Relaxed structures: P-3m1 CaMg2Sb2(0001) on P63/mmc MoTe2(0001)

4 cells of CaMg2Sb2(0001) on 7 of MoTe2(0001), with [2-1-10] along [5-4-10]; the film is strained by +0.8% and +0.8% in the plane and −0.5% along its normal. The learned potential PET-MAD placed the film on the substrate, for up to three pairs of terminations. DFT then relaxed up to 6 Å on each side of the interface, with the rest of the substrate held and the rest of the film rigid, and the same atoms of each slab alone.

The interface (12 Ca, 24 Mg, 28 Mo, 24 Sb and 56 Te atoms), relaxed in r2SCAN+rVV10:
144
Lattice="-1.7729 9.2123 0 -7.0916 -6.1415 0 0 0 61.44" pbc="T T F"
Te -7.097 -2.047 6.748
Te -3.551 -2.047 6.748
Te -5.324 1.024 6.748
Te -1.778 1.024 6.748
Te -7.097 4.094 6.748
Te -3.551 4.094 6.748
Te -1.778 7.165 6.748
Mo -7.099 -4.094 8.537
Mo -5.326 -1.023 8.537
Mo -1.78 -1.023 8.537
Mo -7.099 2.048 8.537
Mo -3.553 2.048 8.537
Mo -5.326 5.119 8.537
Mo -1.78 5.119 8.537
Te -7.098 -2.047 10.331
Te -3.552 -2.047 10.331
Te -5.325 1.023 10.331
Te -1.779 1.023 10.331
Te -7.098 4.094 10.331
Te -3.552 4.094 10.331
Te -1.779 7.165 10.331
Te -7.092 -4.094 13.809
Te -5.319 -1.024 13.809
Te -1.773 -1.024 13.809
Te -7.092 2.047 13.809
Te -3.546 2.047 13.809
Te -5.319 5.118 13.809
Te -1.773 5.118 13.809
Mo -7.092 -2.047 15.604
Mo -3.546 -2.047 15.604
Mo -5.319 1.024 15.604
Mo -1.773 1.024 15.604
Mo -7.092 4.094 15.604
Mo -3.546 4.094 15.604
Mo -1.773 7.165 15.604
Te -7.092 -4.094 17.4
Te -5.319 -1.024 17.4
Te -1.773 -1.024 17.4
Te -7.092 2.047 17.4
Te -3.546 2.047 17.4
Te -5.319 5.118 17.4
Te -1.773 5.118 17.4
Te -7.092 -2.047 20.929
Te -3.546 -2.047 20.929
Te -5.319 1.024 20.929
Te -1.773 1.024 20.929
Te -7.092 4.094 20.929
Te -3.546 4.094 20.929
Te -1.773 7.165 20.929
Mo -7.092 -4.094 22.724
Mo -5.319 -1.024 22.724
Mo -1.773 -1.024 22.724
Mo -7.092 2.047 22.724
Mo -3.546 2.047 22.724
Mo -5.319 5.118 22.724
Mo -1.773 5.118 22.724
Te -7.092 -2.047 24.519
Te -3.546 -2.047 24.519
Te -5.319 1.024 24.519
Te -1.773 1.024 24.519
Te -7.092 4.094 24.519
Te -3.546 4.094 24.519
Te -1.773 7.165 24.519
Te -7.082 -4.086 27.997
Te -5.323 -1.02 28.013
Te -1.758 -1.018 27.989
Te -7.066 2.044 28.012
Te -3.532 2.038 27.999
Te -5.305 5.117 27.972
Te -1.756 5.136 28
Mo -7.101 -2.051 29.808
Mo -3.535 -2.058 29.771
Mo -5.292 1.021 29.819
Mo -1.756 1.021 29.791
Mo -7.072 4.103 29.779
Mo -3.53 4.097 29.77
Mo -1.766 7.186 29.799
Te -5.294 5.117 31.545
Te -7.071 -4.102 31.597
Te -5.31 -1.053 31.59
Te -1.785 -1.027 31.582
Te -7.062 2.069 31.595
Te -3.51 2.063 31.594
Te -1.79 5.147 31.588
Mg -5.589 -1.777 34.611
Mg -6.532 2.775 34.622
Mg -2.096 1.275 34.659
Mg -2.928 5.84 34.679
Sb -4.74 0.768 35.393
Sb -1.146 3.8 35.366
Sb -5.621 5.35 35.355
Sb -2.091 8.426 35.352
Ca -6.493 -4.373 37.258
Ca -2.967 -1.296 37.254
Ca -7.384 0.24 37.255
Ca -3.842 3.312 37.255
Sb -5.616 -1.81 39.089
Sb -2.068 1.261 39.086
Sb -6.501 2.796 39.088
Sb -2.956 5.868 39.081
Mg -4.728 0.75 40
Mg -1.182 3.821 40
Mg -5.615 5.356 40
Mg -2.069 8.427 40
Mg -5.613 -1.809 41.986
Mg -2.067 1.262 41.986
Mg -6.499 2.797 41.986
Mg -2.954 5.868 41.986
Sb -4.728 0.75 42.902
Sb -1.182 3.821 42.902
Sb -5.614 5.356 42.902
Sb -2.068 8.427 42.902
Ca -6.501 -4.369 44.745
Ca -2.955 -1.298 44.745
Ca -7.388 0.238 44.745
Ca -3.842 3.308 44.745
Sb -5.614 -1.809 46.587
Sb -2.069 1.262 46.587
Sb -6.501 2.797 46.587
Sb -2.955 5.868 46.587
Mg -4.728 0.75 47.503
Mg -1.182 3.821 47.503
Mg -5.615 5.356 47.503
Mg -2.069 8.427 47.503
Mg -5.613 -1.809 49.489
Mg -2.067 1.262 49.489
Mg -6.499 2.797 49.489
Mg -2.954 5.868 49.489
Sb -4.728 0.75 50.406
Sb -1.182 3.821 50.406
Sb -5.614 5.356 50.406
Sb -2.068 8.427 50.406
Ca -6.497 -4.368 52.217
Ca -2.951 -1.298 52.217
Ca -7.383 0.238 52.217
Ca -3.838 3.309 52.217
Sb -5.614 -1.809 54.165
Sb -2.069 1.262 54.165
Sb -6.501 2.797 54.165
Sb -2.955 5.868 54.165
Mg -4.731 0.752 54.733
Mg -1.185 3.823 54.733
Mg -5.617 5.358 54.733
Mg -2.071 8.429 54.733

The strained slab of P-3m1 CaMg2Sb2(0001) alone (12 Ca, 24 Mg and 24 Sb atoms), relaxed in r2SCAN+rVV10:
60
Lattice="-1.7729 9.2123 0 -7.0916 -6.1415 0 0 0 33.6" pbc="T T F"
Mg -5.62 -1.804 6.815
Mg -2.075 1.265 6.817
Mg -6.509 2.801 6.816
Mg -2.961 5.871 6.815
Sb -4.735 0.754 7.378
Sb -1.186 3.824 7.379
Sb -5.619 5.359 7.375
Sb -2.075 8.429 7.382
Ca -6.503 -4.367 9.328
Ca -2.954 -1.299 9.325
Ca -7.388 0.238 9.328
Ca -3.843 3.308 9.326
Sb -5.614 -1.807 11.142
Sb -2.069 1.263 11.142
Sb -6.5 2.798 11.143
Sb -2.955 5.869 11.142
Mg -4.727 0.751 12.052
Mg -1.181 3.821 12.052
Mg -5.613 5.357 12.052
Mg -2.068 8.428 12.052
Mg -5.612 -1.808 14.038
Mg -2.066 1.262 14.038
Mg -6.498 2.798 14.038
Mg -2.952 5.869 14.038
Sb -4.726 0.75 14.954
Sb -1.181 3.821 14.954
Sb -5.613 5.356 14.954
Sb -2.067 8.427 14.954
Ca -6.5 -4.368 16.797
Ca -2.954 -1.297 16.797
Ca -7.386 0.238 16.797
Ca -3.841 3.309 16.797
Sb -5.613 -1.808 18.639
Sb -2.067 1.262 18.639
Sb -6.5 2.798 18.639
Sb -2.954 5.869 18.639
Mg -4.727 0.751 19.555
Mg -1.181 3.821 19.555
Mg -5.613 5.357 19.555
Mg -2.068 8.428 19.555
Mg -5.612 -1.808 21.541
Mg -2.066 1.262 21.541
Mg -6.498 2.798 21.541
Mg -2.952 5.869 21.541
Sb -4.726 0.75 22.458
Sb -1.181 3.821 22.458
Sb -5.613 5.356 22.458
Sb -2.067 8.427 22.458
Ca -6.496 -4.368 24.269
Ca -2.95 -1.297 24.269
Ca -7.382 0.238 24.269
Ca -3.837 3.309 24.269
Sb -5.613 -1.809 26.217
Sb -2.067 1.262 26.217
Sb -6.5 2.798 26.217
Sb -2.954 5.868 26.217
Mg -4.729 0.753 26.785
Mg -1.184 3.824 26.785
Mg -5.616 5.359 26.785
Mg -2.07 8.43 26.785
